Relaxed surfaces of ErCaIr2 (P4/mmm)

Miller indices refer to the conventional cell with roughly a = 3.4 Å, c = 6.8 Å. A slab's termination, or an adsorbate's site, needn't be the most stable one. Unless it was free, the lattice is the bulk crystal's, which may come from another functional.

A (102) slab (14 Ca, 14 Er and 28 Ir atoms), relaxed in r2SCAN:
56
Lattice="6.727 0 0 0 9.591 0 0 0 29.8198" pbc="T T F"
Ca 3.369 1.198 7.301
Er 0.006 5.844 7.253
Ca 0.006 1.886 7.489
Er 3.369 6.599 7.495
Ir 1.267 8.366 7.741
Ir 5.471 8.366 7.741
Ir 2.087 3.932 7.861
Ir 4.651 3.932 7.861
Ir 1.418 6.794 9.803
Ir 5.321 6.794 9.803
Ir 1.825 2.204 9.997
Ir 4.914 2.204 9.997
Er 0.006 4.359 10.055
Ca 3.369 9.204 10.072
Er 3.369 4.716 10.222
Ca 0.006 9.464 10.158
Er 3.369 2.343 12.444
Ir 1.626 4.64 12.412
Ir 5.113 4.64 12.412
Er 0.006 2.303 12.457
Ca 3.369 7.138 12.493
Ca 0.006 7.152 12.481
Ir 1.721 0.033 12.559
Ir 5.018 0.033 12.559
Ir 1.671 2.464 14.784
Ir 5.068 2.464 14.784
Er 0.006 0.135 14.882
Er 3.369 0.167 14.888
Ca 3.369 4.933 14.867
Ca 0.006 4.96 14.903
Ir 1.704 7.43 14.986
Ir 5.035 7.43 14.986
Ir 1.654 0.269 17.212
Ir 5.084 0.269 17.212
Ca 3.369 2.741 17.29
Ca 0.006 2.756 17.277
Er 0.006 7.55 17.326
Er 3.369 7.591 17.314
Ir 1.749 5.254 17.358
Ir 4.99 5.254 17.358
Er 0.006 5.178 19.548
Ca 3.369 0.43 19.613
Ca 0.006 0.69 19.698
Er 3.369 5.535 19.716
Ir 1.551 7.69 19.774
Ir 5.188 7.69 19.774
Ir 1.957 3.1 19.967
Ir 4.782 3.1 19.967
Ir 1.288 5.962 21.91
Ir 5.451 5.962 21.91
Ir 2.108 1.528 22.03
Ir 4.631 1.528 22.03
Er 0.006 3.295 22.275
Ca 3.369 8.008 22.282
Er 3.369 4.049 22.517
Ca 0.006 8.695 22.469

A (114) slab (8 Ca, 8 Er and 16 Ir atoms), relaxed in r2SCAN with the first 12 atoms held:
32
Lattice="4.7567 0 0 0 11.715 0 0 0 26.2934" pbc="T T F"
Ir 2.378 8.785 11.714
Ca 2.378 0.063 11.804
Er 2.378 5.921 11.804
Ir 2.378 3.057 11.894
Ir 0 6.854 13.102
Er 0 3.989 13.192
Ca 0 9.847 13.192
Ir 0 1.125 13.281
Ir 2.378 4.922 14.49
Er 2.378 2.058 14.58
Ca 2.378 7.916 14.58
Ir 2.378 10.909 14.669
Ca 0 6.119 7.534
Er 0 11.659 7.758
Ir 0 8.926 7.889
Ir 2.378 0.673 8.974
Ca 2.378 3.741 8.981
Er 2.378 9.605 8.975
Ir 2.378 6.697 9.116
Ir 0 10.675 10.334
Ca 0 1.945 10.441
Ir 0 4.929 10.379
Er 0 7.808 10.432
Er 0 0.059 15.844
Ir 0 3.134 16.022
Ca 0 6.102 15.953
Ir 0 8.936 16.542
Ir 2.378 8.033 17.263
Ir 2.378 1.517 17.376
Ca 2.378 4.251 17.536
Er 2.378 10.504 17.73
Ir 0 1.499 18.084

A (001) slab (4 Ca, 4 Er and 8 Ir atoms), relaxed in r2SCAN:
16
Lattice="4.7567 0 0 0 4.7567 0 0 0 28.9527" pbc="T T F"
Ca 0 0 7.742
Ir 2.378 0 9.436
Ir 0 2.378 9.436
Er 2.378 2.378 10.93
Er 0 0 11.075
Ir 2.378 0 12.639
Ir 0 2.378 12.639
Ca 2.378 2.378 14.444
Ca 0 0 14.509
Ir 2.378 0 16.313
Ir 0 2.378 16.313
Er 2.378 2.378 17.878
Er 0 0 18.023
Ir 2.378 0 19.516
Ir 0 2.378 19.516
Ca 2.378 2.378 21.21

A (113) slab (14 Ca, 14 Er and 28 Ir atoms), relaxed in r2SCAN with the first 20 atoms held:
56
Lattice="9.5134 0 0 2.3783 9.8815 0 0 0 26.3067" pbc="T T F"
Ca 2.378 5.377 11.262
Ca 7.135 5.377 11.262
Ir 2.378 2.401 11.594
Ir 7.135 2.401 11.594
Er 4.757 9.459 12.085
Er 9.513 9.459 12.085
Ir 4.757 6.636 12.576
Ir 9.513 6.636 12.576
Ca 4.757 3.66 12.908
Ca 9.513 3.66 12.908
Ir 4.757 0.684 13.239
Ir 9.513 0.684 13.239
Er 2.378 7.742 13.73
Er 7.135 7.742 13.73
Ir 2.378 4.919 14.222
Ir 7.135 4.919 14.222
Ca 2.378 1.942 14.553
Ca 7.135 1.942 14.553
Ir 4.757 8.848 14.885
Ir 9.513 8.848 14.885
Ca 7.425 7.231 7.16
Ca 11.143 8.553 7.469
Ir 9.683 1.837 7.846
Ir 9.254 4.219 8.313
Ir 1.862 5.395 8.297
Er 6.963 2.036 8.378
Ir 6.902 4.721 8.453
Er 2.621 2.855 8.759
Ir 8.551 9.32 8.83
Ir 6.046 9.371 8.77
Ir 3.675 9.751 8.888
Ca 4.65 6.87 9.46
Ca 9.537 6.855 9.8
Ir 5.014 3.9 9.864
Er 9.473 1.601 10.539
Er 4.765 1.279 10.639
Ir 2.42 8.502 10.768
Ir 7.137 8.289 10.882
Er 4.754 6.06 15.367
Er 9.517 6.062 15.369
Ir 9.515 3.212 15.848
Ir 4.754 3.218 15.856
Ca 4.758 0.235 16.183
Ca 9.512 0.23 16.179
Ir 2.387 7.24 16.53
Ir 7.126 7.241 16.526
Er 2.378 4.427 17.048
Er 7.133 4.42 17.042
Ir 2.376 1.64 17.447
Ir 7.13 1.645 17.452
Ir 4.761 5.28 17.99
Ir 9.504 5.276 17.989
Ca 4.753 8.413 17.974
Ca 9.52 8.404 17.963
Er 4.753 2.59 18.546
Er 9.512 2.583 18.537

A (201) slab (14 Ca, 14 Er and 28 Ir atoms), relaxed in r2SCAN with the first 22 atoms held:
56
Lattice="6.727 0 0 0 14.0804 0 0 0 26.7114" pbc="T T F"
Ir 1.682 11.323 11.341
Ir 5.045 11.323 11.341
Er 0 5.835 11.723
Er 3.363 5.835 11.723
Ir 1.682 0.347 12.104
Ir 5.045 0.347 12.104
Ca 0 9.154 12.539
Ca 3.363 9.154 12.539
Ir 1.682 3.881 12.974
Ir 5.045 3.881 12.974
Er 0 12.473 13.356
Er 3.363 12.473 13.356
Ir 1.682 6.985 13.738
Ir 5.045 6.985 13.738
Ca 0 1.712 14.172
Ca 3.363 1.712 14.172
Ir 1.682 10.519 14.607
Ir 5.045 10.519 14.607
Er 0 5.032 14.989
Er 3.363 5.032 14.989
Ir 1.682 13.624 15.371
Ir 5.045 13.624 15.371
Ca 0 1.563 6.685
Ir 2.158 3.141 8.118
Ir 4.569 3.141 8.118
Er 0 6.705 8.39
Ir 2.091 0.763 8.47
Ir 4.636 0.763 8.47
Er 3.363 6.459 8.481
Ca 3.363 9.969 9.272
Ca 0 10.051 9.322
Ir 1.533 4.929 9.622
Ir 5.194 4.929 9.622
Er 0 13.378 10.024
Ir 1.662 7.838 10.308
Ir 5.065 7.838 10.308
Er 3.363 13.201 10.251
Ca 0 2.509 10.608
Ca 3.363 2.523 10.772
Ca 0 8.343 15.939
Ca 3.363 8.358 16.104
Ir 1.702 3.029 16.404
Ir 5.025 3.029 16.404
Er 0 11.746 16.46
Er 3.363 11.568 16.687
Ir 1.83 5.938 17.09
Ir 4.897 5.938 17.09
Ca 3.363 0.815 17.389
Ca 0 0.898 17.44
Er 0 4.408 18.23
Ir 1.272 10.103 18.241
Ir 5.455 10.103 18.241
Er 3.363 4.161 18.322
Ir 1.205 7.726 18.594
Ir 5.522 7.726 18.594
Ca 3.363 9.303 20.026

A (103) slab (14 Ca, 14 Er and 28 Ir atoms), relaxed in r2SCAN with the first 22 atoms held:
56
Lattice="6.727 0 0 0 12.1883 0 0 0 28.486" pbc="T T F"
Ir 1.682 10.949 11.976
Ir 5.045 10.949 11.976
Er 0 1.05 12.356
Er 3.363 1.05 12.356
Ir 1.682 3.339 12.737
Ir 5.045 3.339 12.737
Ca 0 5.752 13.3
Ca 3.363 5.752 13.3
Ir 1.682 8.165 13.863
Ir 5.045 8.165 13.863
Er 0 10.454 14.243
Er 3.363 10.454 14.243
Ir 1.682 0.554 14.623
Ir 5.045 0.554 14.623
Ca 0 2.967 15.186
Ca 3.363 2.967 15.186
Ir 1.682 5.38 15.75
Ir 5.045 5.38 15.75
Er 0 7.669 16.13
Er 3.363 7.669 16.13
Ir 1.682 9.958 16.51
Ir 5.045 9.958 16.51
Ca 0 1.715 7.471
Er 0 5.489 7.961
Ir 2.078 3.511 8.22
Ir 4.649 3.511 8.22
Er 3.363 6.137 8.349
Ir 1.26 7.84 8.95
Ir 5.467 7.84 8.95
Ca 3.363 11.245 9.429
Ca 0 11.039 9.614
Ir 1.675 1.33 9.952
Ir 5.052 1.33 9.952
Er 0 3.521 10.4
Er 3.363 3.793 10.611
Ir 1.395 5.967 10.673
Ir 5.332 5.967 10.673
Ca 3.363 8.432 11.293
Ca 0 8.495 11.53
Ca 3.363 0.224 16.956
Ca 0 0.287 17.193
Ir 1.968 2.752 17.813
Ir 4.759 2.752 17.813
Er 0 4.926 17.875
Er 3.363 5.198 18.086
Ir 1.689 7.389 18.534
Ir 5.038 7.389 18.534
Ca 3.363 9.868 18.872
Ca 0 9.662 19.057
Ir 2.104 0.879 19.536
Ir 4.623 0.879 19.536
Er 0 2.582 20.137
Ir 1.286 5.208 20.266
Ir 5.441 5.208 20.266
Er 3.363 3.23 20.525
Ca 3.363 7.004 21.015

A (100) slab (15 Ca, 15 Er and 30 Ir atoms), relaxed in r2SCAN with the first 30 atoms held:
60
Lattice="7.619 0 0 3.1644 9.054 0 0 0 32.0975" pbc="T T F"
Ir 5.442 0.803 12.685
Ir 8.311 2.215 12.685
Ir 3.957 3.821 12.685
Ir 6.826 5.233 12.685
Ir 2.473 6.839 12.685
Ir 5.341 8.251 12.685
Er 0 0 14.367
Ca 3.067 1.509 14.367
Er 6.134 3.018 14.367
Ca 1.582 4.527 14.367
Er 4.649 6.036 14.367
Ca 7.716 7.545 14.367
Ir 5.442 0.803 16.049
Ir 8.311 2.215 16.049
Ir 3.957 3.821 16.049
Ir 6.826 5.233 16.049
Ir 2.473 6.839 16.049
Ir 5.341 8.251 16.049
Er 0 0 17.73
Ca 3.067 1.509 17.73
Er 6.134 3.018 17.73
Ca 1.582 4.527 17.73
Er 4.649 6.036 17.73
Ca 7.716 7.545 17.73
Ir 5.442 0.803 19.412
Ir 8.311 2.215 19.412
Ir 3.957 3.821 19.412
Ir 6.826 5.233 19.412
Ir 2.473 6.839 19.412
Ir 5.341 8.251 19.412
Ca 3.144 1.236 7.682
Er 6.108 3.225 7.74
Ca 1.759 4.777 7.685
Er 10.664 8.86 7.743
Ir 8.32 2.201 9.108
Ir 5.526 0.907 9.237
Ir 3.952 3.718 9.245
Ir 5.201 8.193 9.238
Ir 6.84 5.218 9.271
Ir 2.472 6.878 9.383
Ca 7.685 7.576 10.847
Er 4.641 6.004 10.913
Er 0.029 0.019 11.018
Ca 3.052 1.498 10.979
Er 6.158 3.036 10.999
Ca 9.187 4.508 10.99
Er 0.035 0.035 21.048
Er 6.072 3.025 21.005
Er 4.747 6.04 21.104
Ca 7.784 7.503 21.096
Ca 2.946 1.457 21.257
Ca 9.211 4.607 21.366
Ir 7.86 2.371 22.937
Ir 2.899 7.151 23.114
Ir 6.755 4.606 23.293
Ir 5.887 7.39 23.327
Ir 1.062 0.193 23.673
Ir 8.24 6.55 23.76
Ca 5.824 0.506 24.179
Er 4.503 5.523 24.488
